Relaxed structures: P63/mmc TaS2(0001) on Fm-3m ZrB12(111)

7 cells of TaS2(0001) on 3 of ZrB12(111), with [1-540] along [1-21]; the film is strained by +2.9% and +2.9% in the plane and −1.8% along its normal. The learned potential PET-MAD placed the film on the substrate, for up to three pairs of terminations. DFT then relaxed up to 6 Å on each side of the interface, with the rest of the substrate held and the rest of the film rigid, and the same atoms of each slab alone.

The interface (108 B, 28 S, 14 Ta and 9 Zr atoms), relaxed in r2SCAN+rVV10:
159
Lattice="0 9.0486 0 -7.8363 -4.5243 0 0 0 35.84" pbc="T T F"
B -7.217 -3.152 6.711
B -3.747 -0.105 6.721
B -4.605 1.372 6.711
B -6.359 4.42 6.721
B -1.135 4.419 6.721
B -1.993 5.896 6.711
B -6.308 -1.731 7.002
B -4.581 -1.641 6.977
B -7.294 -0.042 7.041
B -2.07 -0.042 7.041
B -6.348 1.421 7.014
B -1.124 1.422 7.014
B -3.696 2.794 7.002
B -7.193 2.884 6.977
B -1.969 2.884 6.977
B -4.682 4.482 7.041
B -3.736 5.946 7.014
B -1.084 7.318 7.002
B -7.77 -2.527 8.32
B -3.459 -0.945 8.31
B -5.158 1.998 8.32
B -6.071 3.58 8.31
B -0.847 3.58 8.31
B -2.546 6.522 8.32
B -6.957 -1.004 8.437
B -4.345 3.52 8.437
B -1.733 8.044 8.437
Zr -5.274 -3.036 9.156
Zr -2.662 1.488 9.156
Zr -0.049 6.012 9.156
B -7.823 -3.495 9.727
B -4.323 -0.502 9.723
B -5.21 1.029 9.727
B -6.935 4.023 9.723
B -1.711 4.023 9.723
B -2.598 5.554 9.727
B -6.092 -0.503 9.768
B -3.48 4.021 9.768
B -0.868 8.545 9.768
B -6.95 -2.989 11.191
B -6.111 -1.535 11.191
B -4.338 -1.535 11.191
B -6.997 0 11.191
B -3.452 0 11.191
B -1.772 0 11.191
B -6.111 1.535 11.191
B -4.338 1.535 11.191
B -0.886 1.535 11.191
B -6.95 2.989 11.191
B -3.498 2.989 11.191
B -1.726 2.989 11.191
B -6.064 4.524 11.191
B -4.385 4.524 11.191
B -0.84 4.524 11.191
B -3.498 6.059 11.191
B -1.726 6.059 11.191
B -0.886 7.514 11.191
B -6.95 -4.013 12.638
B -5.224 -1.023 12.638
B -6.111 0.512 12.638
B -4.338 0.512 12.638
B -0.886 0.512 12.638
B -2.612 3.501 12.638
B -3.498 5.036 12.638
B -1.726 5.036 12.638
B 0 8.025 12.638
Zr -2.612 -1.508 13.324
Zr -5.224 3.016 13.324
Zr 0 3.016 13.324
B -5.215 -2.004 13.99
B -6.962 0.993 13.998
B -3.499 1.007 13.992
B -1.722 1.005 13.997
B -2.611 2.537 14.011
B -6.104 5.509 13.99
B -4.329 5.512 14.02
B -0.9 5.517 14.012
B -0.014 7.049 13.989
B -6.985 -3.028 15.44
B -6.111 -1.481 15.411
B -4.342 -1.494 15.447
B -3.516 -0.03 15.411
B -1.736 -0.016 15.445
B -6.06 1.49 15.425
B -0.842 1.507 15.449
B -6.968 3.023 15.437
B -6.108 4.489 15.435
B -0.899 7.555 15.436
B -6.958 -0.029 15.452
B -4.387 1.505 15.45
B -3.495 3.03 15.485
B -1.721 3.048 15.462
B -4.334 4.478 15.466
B -0.89 4.502 15.483
B -3.46 6.019 15.498
B -1.794 6.024 15.467
B -6.024 -2.505 16.869
B -2.673 0.553 16.874
B -6.995 1.937 16.873
B -1.757 2.034 16.894
B -5.199 5.014 16.891
B -0.894 6.502 16.891
B -3.549 2.042 16.975
B -0.005 4.948 16.977
B -4.292 6.566 16.977
Zr -5.244 0.002 17.282
Zr -0.002 9.044 17.347
Zr -2.619 4.513 17.463
B -7.132 -2.129 17.966
B -2.433 -0.598 17.963
B -6.114 2.7 17.974
B -0.913 2.327 18.309
B -4.464 2.596 18.302
B -0.022 3.879 18.303
B -5.363 4.137 18.307
B -3.352 7.075 18.299
B -1.565 7.091 18.308
S -1.409 1.454 19.991
S -5.874 5.012 19.987
S -0.569 7.094 19.992
S -3.801 -1.453 20.08
S -7.196 -0.512 20.088
S -4.686 1.96 20.086
S -2.616 4.525 20.186
Ta -5.668 -1.978 21.537
Ta -3.302 0.593 21.538
Ta -6.715 1.373 21.542
Ta 0 9.04 21.504
Ta -1.125 3.243 21.709
Ta -4.468 3.865 21.71
Ta -2.264 6.452 21.709
S -1.48 1.249 23.05
S -3.824 -1.282 23.056
S -7.048 -0.577 23.051
S -4.82 1.864 23.053
S -6.021 5.177 23.054
S -0.355 7.146 23.057
S -2.617 4.528 23.198
S -7.479 -2.573 26.004
S -1.882 -0.634 26.004
S -5.241 0.012 26.004
S -3.002 2.598 26.004
S -6.36 3.244 26.004
S -0.763 5.183 26.004
S -4.121 5.829 26.004
Ta -5.613 -1.93 27.518
Ta -0.016 0.009 27.518
Ta -3.375 0.655 27.518
Ta -6.733 1.302 27.518
Ta -1.135 3.241 27.518
Ta -4.494 3.887 27.518
Ta -2.255 6.472 27.518
S -7.482 -2.578 29.048
S -1.885 -0.639 29.048
S -5.243 0.007 29.048
S -3.004 2.592 29.048
S -6.363 3.239 29.048
S -0.765 5.178 29.048
S -4.124 5.824 29.048

The strained slab of P63/mmc TaS2(0001) alone (28 S and 14 Ta atoms), relaxed in r2SCAN+rVV10:
42
Lattice="0 9.0486 0 -7.8363 -4.5243 0 0 0 22.4" pbc="T T F"
S -3.734 -1.29 6.66
S -7.092 -0.644 6.66
S -1.494 1.295 6.66
S -4.853 1.941 6.661
S -2.614 4.527 6.66
S -5.973 5.173 6.66
S -0.376 7.112 6.66
Ta -5.596 -1.923 8.187
Ta 0 0.016 8.187
Ta -3.356 0.663 8.187
Ta -6.717 1.31 8.187
Ta -1.119 3.249 8.187
Ta -4.478 3.896 8.187
Ta -2.239 6.481 8.187
S -3.733 -1.29 9.706
S -7.091 -0.643 9.706
S -1.493 1.296 9.707
S -4.852 1.942 9.706
S -2.613 4.528 9.706
S -5.972 5.173 9.706
S -0.375 7.113 9.707
S -7.467 -2.577 12.696
S -1.87 -0.638 12.696
S -5.229 0.009 12.696
S -2.99 2.594 12.696
S -6.348 3.24 12.696
S -0.751 5.179 12.696
S -4.109 5.826 12.696
Ta -5.601 -1.934 14.21
Ta -0.004 0.005 14.21
Ta -3.362 0.652 14.21
Ta -6.721 1.298 14.21
Ta -1.123 3.237 14.21
Ta -4.482 3.883 14.21
Ta -2.243 6.469 14.21
S -7.47 -2.582 15.74
S -1.873 -0.643 15.74
S -5.231 0.004 15.74
S -2.992 2.589 15.74
S -6.351 3.235 15.74
S -0.753 5.174 15.74
S -4.112 5.821 15.74

The interface (108 B, 28 S, 14 Ta and 9 Zr atoms), relaxed in r2SCAN+rVV10:
159
Lattice="0 9.0486 0 -7.8363 -4.5243 0 0 0 35.84" pbc="T T F"
B -6.023 -2.548 6.745
B -4.42 -2.548 6.737
B -7.832 0.589 6.744
B -2.608 0.589 6.744
B -7.032 1.977 6.737
B -3.411 1.976 6.745
B -1.808 1.977 6.737
B -5.22 5.113 6.744
B -0.799 6.5 6.745
Zr -5.23 0.005 7.53
Zr -0.006 0.005 7.53
Zr -2.618 4.53 7.53
B -6.971 -2.003 7.985
B -3.48 -2.007 7.987
B -2.613 -0.503 7.985
B -6.092 2.517 7.987
B -4.359 2.521 7.985
B -0.868 2.517 7.987
B -5.225 4.021 7.985
B -0.001 4.021 7.985
B -1.746 7.045 7.985
B -6.957 -3.04 9.441
B -6.068 -1.506 9.443
B -4.383 -1.505 9.444
B -6.952 0.024 9.445
B -3.502 0.024 9.442
B -1.728 0.024 9.445
B -6.11 1.484 9.444
B -4.345 1.484 9.441
B -0.886 1.484 9.444
B -6.996 3.02 9.444
B -3.456 3.019 9.443
B -1.771 3.02 9.444
B -6.114 4.549 9.442
B -4.34 4.548 9.445
B -0.89 4.549 9.442
B -3.498 6.008 9.444
B -1.733 6.008 9.441
B -0.844 7.543 9.443
B -6.951 -0.996 10.893
B -3.498 -0.996 10.892
B -1.726 -0.996 10.893
B -5.225 1.993 10.892
B 0 1.993 10.892
B -6.11 3.528 10.892
B -4.339 3.528 10.893
B -0.886 3.528 10.892
B -2.612 6.518 10.892
Zr -5.224 -3.016 11.573
Zr -2.612 1.508 11.573
Zr 0 6.032 11.573
B -6.111 -0.512 12.259
B -4.338 -0.512 12.259
B -0.886 -0.512 12.259
B -5.224 1.023 12.259
B 0 1.023 12.259
B -6.95 4.013 12.259
B -3.498 4.013 12.259
B -1.726 4.013 12.259
B -2.612 5.548 12.259
B -6.95 -2.989 13.706
B -6.111 -1.535 13.706
B -4.338 -1.535 13.706
B -6.997 0 13.706
B -3.452 0 13.706
B -1.772 0 13.706
B -6.111 1.535 13.706
B -4.338 1.535 13.706
B -0.886 1.535 13.706
B -6.95 2.989 13.706
B -3.498 2.989 13.706
B -1.726 2.989 13.706
B -6.064 4.524 13.706
B -4.385 4.524 13.706
B -0.84 4.524 13.706
B -3.498 6.059 13.706
B -1.726 6.059 13.706
B -0.886 7.514 13.706
B -3.572 4.965 15.127
B -1.808 4.981 15.07
B -6.938 -3.94 15.152
B -5.08 -1.045 15.212
B -6.083 0.419 15.194
B -4.255 0.508 15.235
B -0.863 0.593 15.231
B -2.697 3.446 15.2
B -7.815 3.547 15.26
Zr -0.079 3.103 15.584
Zr -2.521 7.536 15.649
Zr -5.259 3.079 15.653
B -0.912 5.521 16.329
B -6.144 -3.182 16.446
B -4.524 5.371 16.482
B -7.064 0.815 16.585
B -4.829 -1.996 16.652
B -1.574 1.288 16.741
B -7.797 2.479 16.693
B -2.852 2.546 16.712
B -3.304 0.813 16.765
B -0.702 4.457 17.623
B -3.479 6.238 17.561
B -1.784 6.16 17.612
B -6.035 1.702 17.67
B -1.501 2.963 17.723
B -5.871 4.642 17.665
B -6.165 -1.56 17.77
B -4.306 1.814 17.784
B -6.917 -3.045 17.943
B -1.925 0.025 17.871
B -4.169 4.686 17.988
B -6.855 -0.009 18.141
B -6.783 3.213 18.102
B -0.982 7.66 18.141
B -4.447 -1.471 18.314
B -0.735 1.456 18.295
B -3.341 3.257 18.288
B -3.626 0.08 18.375
S -4.841 -2.312 20.099
S -7.098 0.095 20.06
S -6.191 3.261 20.104
S -2.78 3.722 20.114
S -1.462 7.21 20.083
S -3.767 0.678 20.209
S -0.595 1.359 20.182
Ta -4.621 4.623 21.541
Ta -1.212 5.199 21.53
Ta -6.812 -1.858 21.586
Ta -3.369 -1.237 21.718
Ta -5.698 1.367 21.653
Ta -2.346 1.97 21.75
Ta -0.086 8.488 21.701
S -4.941 -2.517 23.088
S -7.208 0.066 23.069
S -6.026 3.325 23.121
S -2.743 4.001 23.072
S -1.51 7.092 23.126
S -3.869 0.687 23.19
S -0.417 1.393 23.166
S -5.289 -0.579 26.037
S -1.93 0.067 26.037
S -7.528 2.006 26.037
S -4.169 2.652 26.037
S -0.811 3.299 26.037
S -6.408 5.238 26.037
S -3.05 5.884 26.037
Ta -6.778 -1.874 27.551
Ta -3.42 -1.228 27.551
Ta -5.659 1.358 27.551
Ta -2.301 2.004 27.551
Ta -4.54 4.589 27.551
Ta -1.181 5.236 27.551
Ta -0.062 8.467 27.551
S -5.283 -0.58 29.081
S -1.924 0.067 29.081
S -7.522 2.006 29.081
S -4.163 2.652 29.081
S -0.805 3.298 29.081
S -6.402 5.237 29.081
S -3.044 5.884 29.081
